Relaxed structures from a DFT study of B on Si's site at the 30° Shockley partial in Si (Fd-3m)

They can include metastable forms and reference structures, such as a clean host or a free molecule. Learned potentials proposed many of the starting structures, and made any amorphous part.

The defect in the dipole's cell (BSi575), relaxed in r2SCAN:
576
Lattice="20.5541 -18.8822 0.9265 19.5229 18.8822 -0.7957 0 0 15.3992" pbc="T T T"
Si 11.991 9.031 -0.319
Si 27.572 9.819 -0.267
Si 16.499 5.889 -0.151
Si 25.39 6.666 -0.178
Si 25.366 9.016 -0.186
Si 14.231 9.813 -0.202
Si 14.256 12.181 -0.181
Si 16.552 3.531 -0.085
Si 23.236 3.528 -0.073
Si 23.178 5.882 -0.126
Si 18.726 6.668 -0.124
Si 18.705 9.027 -0.14
Si 20.93 9.806 -0.136
Si 20.937 12.165 -0.107
Si 23.157 12.948 -0.133
Si 16.496 12.961 -0.119
Si 23.191 15.305 -0.065
Si 21.025 2.74 -0.047
Si 16.551 15.323 -0.046
Si 18.794 16.111 -0.019
Si 12.378 -0.414 0.141
Si 18.917 -0.4 0.081
Si 14.551 0.387 0.068
Si 21.122 0.385 0.061
Si 25.764 -2.742 0.25
Si 12.422 -2.783 0.265
Si 28.091 -6.654 0.401
Si 10.291 -6.044 0.434
Si 10.284 -3.734 0.436
Si 30.335 -3.433 0.441
Si 30.326 -5.827 0.502
Si 8.049 -6.732 0.554
Si 5.875 -2.775 0.67
Si 32.602 -2.695 0.824
Si 5.949 -0.393 0.848
Si 3.784 0.41 0.941
Si 39.54 -0.402 1.065
Si 37.346 0.403 1.115
Si 4.058 2.765 1.164
Si 6.327 3.53 1.243
Si 32.826 -0.349 1.261
Si 6.375 5.895 1.319
Si 33.129 3.594 1.356
Si 33.127 5.931 1.467
Si 8.624 6.65 1.518
Si 30.916 2.888 1.637
Si 28.711 6.709 1.599
Si 28.694 9.046 1.627
Si 10.875 9.845 1.578
Si 9.184 -0.628 1.718
Si 10.948 2.693 1.681
Si 13.135 5.88 1.681
Si 26.515 5.893 1.734
Si 15.355 9.033 1.737
Si 24.256 9.796 1.748
Si 24.373 2.746 1.845
Si 13.173 3.516 1.763
Si 26.58 3.54 1.77
Si 19.844 5.882 1.81
Si 15.366 6.669 1.759
Si 22.063 6.662 1.799
Si 22.038 9.016 1.786
Si 17.588 9.813 1.782
Si 24.254 12.146 1.774
Si 17.603 12.175 1.81
Si 19.833 12.955 1.827
Si 28.839 -0.372 1.94
Si 24.487 0.392 1.937
Si 17.682 2.743 1.863
Si 19.901 3.525 1.867
Si 19.882 15.314 1.901
Si 22.108 16.107 1.883
Si 15.597 -0.403 2.041
Si 22.279 -0.399 1.976
Si 11.244 0.366 2.037
Si 17.803 0.389 2.003
Si 17.92 -16.109 2.073
Si 20.157 -15.32 2.066
Si 20.232 -12.963 2.149
Si 20.181 -3.536 2.111
Si 15.725 -2.758 2.127
Si 22.4 -2.753 2.116
Si 15.816 -12.168 2.196
Si 22.463 -12.18 2.167
Si 15.82 -9.818 2.227
Si 22.484 -9.82 2.196
Si 18.035 -9.031 2.191
Si 24.718 -9.04 2.243
Si 18.016 -6.677 2.178
Si 24.71 -6.677 2.221
Si 13.571 -5.914 2.24
Si 20.233 -5.892 2.168
Si 13.527 -3.559 2.191
Si 26.907 -3.523 2.217
Si 11.4 -9.093 2.332
Si 26.942 -5.887 2.299
Si 9.17 -2.889 2.328
Si 29.13 -2.699 2.298
Si 30.897 0.628 2.257
Si 29.2 -9.849 2.401
Si 11.38 -6.75 2.364
Si 31.45 -6.653 2.461
Si 6.943 -5.96 2.498
Si 6.959 -3.62 2.546
Si 33.697 -5.896 2.659
Si 33.741 -3.528 2.735
Si 7.253 0.364 2.697
Si 36.009 -2.768 2.816
Si 2.709 -0.405 2.858
Si 0.516 0.401 2.91
Si 36.284 -0.414 3.036
Si 34.119 0.39 3.126
Si 7.471 2.705 3.152
Si 34.189 2.771 3.274
Si 32.034 6.705 3.416
Si 9.744 3.433 3.537
Si 29.803 3.717 3.535
Si 9.751 5.825 3.477
Si 29.791 6.024 3.542
Si 11.991 9.033 3.532
Si 11.986 6.651 3.578
Si 14.229 9.819 3.65
Si 27.587 9.805 3.58
Si 14.319 2.735 3.729
Si 27.664 2.771 3.711
Si 16.495 5.884 3.7
Si 23.187 5.881 3.721
Si 18.721 6.666 3.727
Si 25.399 6.669 3.668
Si 18.705 9.026 3.71
Si 25.372 9.02 3.662
Si 20.93 9.807 3.714
Si 14.248 12.191 3.674
Si 20.943 12.166 3.742
Si 23.166 12.95 3.715
Si 16.491 12.959 3.739
Si 27.704 0.404 3.838
Si 21.037 2.742 3.799
Si 16.546 3.525 3.768
Si 23.249 3.526 3.77
Si 16.543 15.319 3.819
Si 23.212 15.309 3.78
Si 18.783 16.109 3.839
Si 18.96 -0.396 3.919
Si 25.531 -0.397 3.911
Si 14.439 0.384 3.949
Si 21.166 0.388 3.898
Si 21.254 -16.113 3.989
Si 16.873 -15.316 4.04
Si 23.501 -15.322 4.017
Si 19.059 -2.751 4.026
Si 12.226 -0.432 4.047
Si 16.912 -12.959 4.109
Si 23.57 -12.962 4.095
Si 19.131 -12.174 4.084
Si 19.144 -9.817 4.114
Si 21.368 -9.034 4.118
Si 21.351 -6.677 4.103
Si 16.903 -5.895 4.104
Si 23.577 -5.897 4.131
Si 16.85 -3.542 4.052
Si 23.529 -3.54 4.064
Si 12.415 -2.779 4.122
Si 25.749 -2.744 4.104
Si 25.814 -12.188 4.161
Si 12.511 -9.846 4.242
Si 25.842 -9.819 4.182
Si 14.714 -9.036 4.162
Si 14.693 -6.686 4.155
Si 28.083 -9.038 4.299
Si 28.093 -6.657 4.25
Si 10.25 -5.929 4.287
Si 30.331 -5.836 4.349
Si 10.226 -3.565 4.298
Si 30.346 -3.447 4.286
Si 8.047 -6.731 4.405
Si 5.916 -2.793 4.513
Si 6.126 -0.43 4.635
Si 32.629 -2.725 4.659
Si 3.917 0.392 4.745
Si 30.937 0.617 4.714
Si 32.988 -0.395 5.031
Si 39.485 -0.405 4.957
Si 37.29 0.399 5.024
Si 4.067 2.756 5.003
Si 6.335 3.519 5.076
Si 6.381 5.888 5.16
Si 33.14 3.606 5.253
Si 33.14 5.943 5.324
Si 30.937 2.868 5.372
Si 8.628 6.647 5.364
Si 10.873 9.846 5.43
Si 10.92 2.679 5.545
Si 13.126 5.869 5.533
Si 28.701 6.72 5.505
Si 28.69 9.056 5.504
Si 13.158 3.5 5.616
Si 26.552 3.545 5.638
Si 26.504 5.897 5.594
Si 15.36 6.662 5.608
Si 22.066 6.661 5.646
Si 15.354 9.027 5.584
Si 22.039 9.015 5.635
Si 17.587 9.809 5.632
Si 24.257 9.793 5.598
Si 24.25 12.143 5.629
Si 28.992 -0.354 5.693
Si 17.691 2.745 5.709
Si 24.353 2.745 5.71
Si 19.91 3.527 5.715
Si 19.847 5.882 5.657
Si 17.606 12.171 5.66
Si 19.837 12.954 5.675
Si 19.889 15.313 5.746
Si 22.118 16.108 5.724
Si 15.633 -0.402 5.847
Si 17.831 0.391 5.825
Si 24.451 0.391 5.833
Si 20.17 -15.319 5.934
Si 22.253 -0.401 5.856
Si 17.942 -16.114 5.957
Si 20.23 -12.96 6.005
Si 22.461 -12.175 6.021
Si 22.486 -9.814 6.047
Si 18.038 -9.028 6.044
Si 18.014 -6.675 6.033
Si 20.232 -5.892 6.022
Si 13.534 -3.56 6.041
Si 20.177 -3.537 5.965
Si 15.732 -2.757 5.969
Si 22.394 -2.755 5.97
Si 11.088 0.346 5.987
Si 15.825 -12.159 6.05
Si 15.822 -9.81 6.08
Si 24.72 -9.034 6.095
Si 24.716 -6.669 6.071
Si 13.577 -5.914 6.085
Si 26.951 -5.877 6.146
Si 26.922 -3.509 6.063
Si 29.158 -2.686 6.135
Si 11.392 -9.076 6.173
Si 11.38 -6.739 6.172
Si 29.2 -9.851 6.25
Si 31.444 -6.652 6.317
Si 9.146 -2.883 6.306
Si 6.938 -5.963 6.353
Si 6.942 -3.625 6.424
Si 33.688 -5.889 6.521
Si 33.726 -3.518 6.609
Si 7.09 0.391 6.65
Si 35.989 -2.758 6.677
Si 2.77 -0.403 6.657
Si 0.574 0.401 6.725
Si 36.147 -0.394 6.938
Si 9.14 -0.628 6.959
Si 7.443 2.722 7.02
Si 33.939 0.428 7.053
Si 34.152 2.788 7.197
Si 9.743 5.83 7.331
Si 32.037 6.707 7.275
Si 9.729 3.442 7.392
Si 29.862 3.548 7.379
Si 29.834 5.906 7.385
Si 11.982 6.651 7.429
Si 11.991 9.031 7.381
Si 27.572 9.821 7.436
Si 16.5 5.889 7.548
Si 25.389 6.666 7.525
Si 25.366 9.016 7.516
Si 14.231 9.813 7.496
Si 14.256 12.181 7.518
Si 27.86 0.421 7.637
Si 14.332 2.735 7.574
Si 27.672 2.766 7.558
Si 16.553 3.531 7.614
Si 23.242 3.528 7.633
Si 23.177 5.881 7.575
Si 18.726 6.668 7.576
Si 18.706 9.026 7.561
Si 20.931 9.806 7.564
Si 20.937 12.164 7.594
Si 23.158 12.948 7.567
Si 16.495 12.963 7.585
Si 23.191 15.305 7.635
Si 25.645 -0.393 7.732
Si 21.03 2.741 7.656
Si 16.549 15.325 7.665
Si 18.793 16.112 7.684
Si 21.266 -16.113 7.849
Si 12.378 -0.415 7.84
Si 18.919 -0.398 7.782
Si 14.551 0.387 7.767
Si 21.125 0.386 7.762
Si 16.852 -15.318 7.903
Si 23.512 -15.324 7.865
Si 23.576 -12.964 7.941
Si 19.126 -12.176 7.939
Si 16.842 -3.539 7.904
Si 23.535 -3.534 7.912
Si 19.051 -2.752 7.879
Si 16.903 -12.96 7.97
Si 25.82 -12.194 8.006
Si 19.145 -9.818 7.966
Si 25.844 -9.823 8.03
Si 14.709 -9.039 8.017
Si 21.369 -9.033 7.969
Si 14.683 -6.688 8.009
Si 21.356 -6.675 7.952
Si 16.894 -5.894 7.957
Si 23.583 -5.893 7.98
Si 12.422 -2.783 7.966
Si 25.762 -2.744 7.951
Si 12.496 -9.83 8.096
Si 28.083 -9.038 8.148
Si 28.09 -6.656 8.102
Si 10.293 -6.048 8.139
Si 10.285 -3.737 8.138
Si 30.334 -3.434 8.145
Si 30.325 -5.828 8.203
Si 8.049 -6.73 8.255
Si 5.876 -2.775 8.37
Si 32.601 -2.692 8.537
Si 5.949 -0.394 8.547
Si 3.784 0.41 8.64
Si 39.539 -0.401 8.771
Si 37.346 0.406 8.829
Si 4.057 2.765 8.863
Si 6.327 3.53 8.941
Si 32.83 -0.346 9.008
Si 6.375 5.895 9.018
Si 33.134 3.598 9.204
Si 33.128 5.936 9.19
Si 8.624 6.649 9.217
Si 28.709 6.712 9.312
Si 28.693 9.048 9.332
Si 10.874 9.844 9.278
Si 9.184 -0.629 9.416
Si 10.948 2.693 9.379
Si 30.914 2.891 9.354
Si 13.135 5.88 9.38
Si 26.514 5.892 9.439
Si 15.355 9.033 9.436
Si 24.256 9.796 9.449
Si 13.173 3.516 9.461
Si 26.582 3.54 9.503
Si 19.844 5.881 9.51
Si 15.366 6.669 9.458
Si 22.063 6.662 9.5
Si 22.039 9.016 9.486
Si 17.587 9.813 9.482
Si 24.254 12.146 9.474
Si 17.602 12.176 9.512
Si 19.833 12.956 9.527
Si 28.842 -0.371 9.649
Si 24.489 0.391 9.641
Si 17.682 2.743 9.563
Si 24.375 2.746 9.558
Si 19.902 3.525 9.568
Si 19.882 15.315 9.602
Si 22.108 16.107 9.582
Si 15.597 -0.403 9.741
Si 22.281 -0.399 9.678
Si 11.244 0.366 9.736
Si 17.803 0.389 9.703
Si 17.918 -16.109 9.825
Si 20.155 -15.321 9.79
Si 20.181 -3.536 9.812
Si 15.725 -2.758 9.828
Si 22.4 -2.753 9.817
Si 20.232 -12.963 9.856
Si 15.817 -12.166 9.913
Si 22.463 -12.181 9.868
Si 15.822 -9.817 9.933
Si 22.484 -9.82 9.898
Si 18.036 -9.03 9.894
Si 24.717 -9.04 9.944
Si 18.016 -6.676 9.88
Si 24.71 -6.677 9.921
Si 13.571 -5.914 9.944
Si 20.234 -5.892 9.869
Si 13.527 -3.559 9.893
Si 26.906 -3.524 9.918
Si 26.941 -5.888 10
Si 9.17 -2.889 10.028
Si 29.129 -2.699 10
Si 30.895 0.635 9.975
Si 29.2 -9.85 10.101
Si 11.401 -9.092 10.062
Si 11.381 -6.749 10.076
Si 31.449 -6.655 10.162
Si 6.943 -5.96 10.199
Si 6.96 -3.621 10.246
Si 33.698 -5.9 10.359
Si 33.741 -3.536 10.437
Si 7.254 0.364 10.396
Si 35.998 -2.746 10.519
Si 2.711 -0.405 10.558
Si 0.52 0.402 10.613
Si 36.257 -0.384 10.747
Si 34.104 0.47 10.873
Si 7.473 2.705 10.85
Si 34.071 2.871 11.239
Si 9.745 3.433 11.236
Si 9.751 5.825 11.177
Si 29.802 6.016 11.242
Si 32.059 6.66 11.17
Si 11.991 9.033 11.232
Si 29.855 3.711 11.286
Si 11.987 6.651 11.278
Si 14.23 9.818 11.349
Si 27.587 9.804 11.285
Si 14.318 2.735 11.428
Si 27.702 2.772 11.433
Si 16.494 5.885 11.399
Si 23.188 5.881 11.422
Si 18.721 6.666 11.427
Si 25.4 6.67 11.372
Si 18.705 9.025 11.409
Si 25.372 9.02 11.363
Si 20.93 9.808 11.413
Si 14.25 12.189 11.373
Si 20.943 12.167 11.441
Si 23.166 12.95 11.414
Si 16.489 12.968 11.438
Si 27.712 0.406 11.548
Si 21.034 2.741 11.501
Si 16.545 3.525 11.467
Si 23.246 3.526 11.476
Si 16.537 15.332 11.517
Si 23.213 15.309 11.48
Si 18.78 16.113 11.538
Si 18.958 -0.397 11.619
Si 25.538 -0.395 11.615
Si 14.439 0.384 11.648
Si 21.164 0.387 11.599
Si 21.266 -16.112 11.698
Si 23.509 -15.321 11.72
Si 19.057 -2.753 11.727
Si 12.225 -0.431 11.746
Si 16.804 -15.32 11.774
Si 16.91 -12.967 11.826
Si 23.573 -12.962 11.796
Si 19.128 -12.176 11.787
Si 19.143 -9.82 11.816
Si 21.366 -9.035 11.819
Si 21.351 -6.678 11.803
Si 16.901 -5.9 11.806
Si 23.577 -5.897 11.831
Si 16.849 -3.545 11.753
Si 23.53 -3.54 11.765
Si 12.415 -2.778 11.823
Si 25.751 -2.742 11.806
Si 25.816 -12.187 11.861
Si 25.843 -9.82 11.882
Si 14.712 -9.042 11.868
Si 14.692 -6.691 11.857
Si 12.521 -9.881 11.961
Si 28.083 -9.039 11.999
Si 28.092 -6.659 11.95
Si 10.248 -5.925 11.992
Si 30.329 -5.839 12.049
Si 10.225 -3.562 11.999
Si 30.343 -3.453 11.986
Si 8.047 -6.732 12.107
Si 5.916 -2.793 12.212
Si 6.129 -0.431 12.335
Si 32.623 -2.738 12.356
Si 3.92 0.392 12.444
Si 30.97 0.681 12.433
Si 32.979 -0.419 12.727
Si 39.483 -0.401 12.657
Si 37.293 0.413 12.724
Si 4.077 2.756 12.703
Si 6.341 3.519 12.776
Si 6.383 5.888 12.86
B 33.13 3.615 12.959
Si 33.14 5.673 13.015
Si 31.193 2.953 13.05
Si 8.629 6.647 13.063
Si 10.874 9.845 13.129
Si 10.92 2.679 13.245
Si 13.126 5.87 13.233
Si 28.712 6.71 13.207
Si 28.694 9.047 13.205
Si 13.157 3.501 13.316
Si 26.559 3.543 13.339
Si 26.511 5.896 13.294
Si 15.36 6.662 13.308
Si 22.065 6.662 13.345
Si 15.354 9.027 13.284
Si 22.038 9.016 13.334
Si 17.587 9.809 13.33
Si 24.255 9.794 13.298
Si 24.249 12.144 13.328
Si 29.02 -0.324 13.395
Si 17.687 2.745 13.409
Si 24.358 2.744 13.41
Si 19.905 3.527 13.414
Si 19.846 5.882 13.357
Si 17.606 12.171 13.356
Si 19.837 12.955 13.373
Si 19.889 15.314 13.443
Si 22.118 16.108 13.422
Si 15.632 -0.403 13.546
Si 17.829 0.391 13.524
Si 24.449 0.39 13.533
Si 20.172 -15.315 13.634
Si 22.251 -0.404 13.555
Si 17.942 -16.1 13.658
Si 20.235 -12.958 13.705
Si 15.765 -12.212 13.749
Si 22.464 -12.172 13.72
Si 22.489 -9.811 13.747
Si 18.019 -9.05 13.743
Si 18.006 -6.691 13.733
Si 20.224 -5.901 13.721
Si 13.533 -3.561 13.74
Si 20.174 -3.543 13.664
Si 15.731 -2.758 13.669
Si 22.391 -2.758 13.67
Si 11.088 0.346 13.687
Si 15.803 -9.853 13.78
Si 24.723 -9.03 13.795
Si 24.72 -6.665 13.77
Si 13.576 -5.915 13.784
Si 26.956 -5.869 13.845
Si 26.931 -3.498 13.762
Si 29.169 -2.666 13.831
Si 11.396 -9.083 13.873
Si 11.382 -6.745 13.871
Si 29.201 -9.852 13.95
Si 31.445 -6.654 14.016
Si 9.144 -2.879 14.005
Si 6.937 -5.963 14.053
Si 6.942 -3.625 14.124
Si 33.689 -5.893 14.22
Si 33.726 -3.524 14.302
Si 7.089 0.392 14.35
Si 35.981 -2.743 14.375
Si 2.773 -0.404 14.356
Si 0.579 0.402 14.421
Si 36.126 -0.373 14.628
Si 34.033 2.875 14.641
Si 9.14 -0.625 14.66
Si 33.922 0.482 14.71
Si 7.445 2.723 14.721
Si 32.063 6.655 14.917
Si 29.925 3.531 15.019
Si 9.744 5.83 15.031
Si 9.73 3.442 15.093
Si 29.851 5.889 15.085
Si 11.983 6.651 15.129
Si 27.715 2.771 15.237
Si 27.86 0.425 15.329
Si 14.331 2.736 15.274
Si 25.646 -0.391 15.429
Si 21.279 -16.112 15.539
Si 16.789 -15.324 15.572
Si 23.521 -15.323 15.561
Si 23.58 -12.963 15.64
Si 19.121 -12.178 15.634
Si 16.841 -3.543 15.603
Si 23.537 -3.534 15.611
Si 19.049 -2.754 15.577
Si 16.901 -12.97 15.652
Si 25.822 -12.192 15.705
Si 19.143 -9.821 15.663
Si 25.846 -9.822 15.729
Si 14.705 -9.047 15.709
Si 21.367 -9.034 15.667
Si 14.682 -6.695 15.706
Si 21.355 -6.676 15.651
Si 16.891 -5.899 15.655
Si 23.583 -5.893 15.679
Si 12.506 -9.87 15.776
Si 28.084 -9.037 15.847
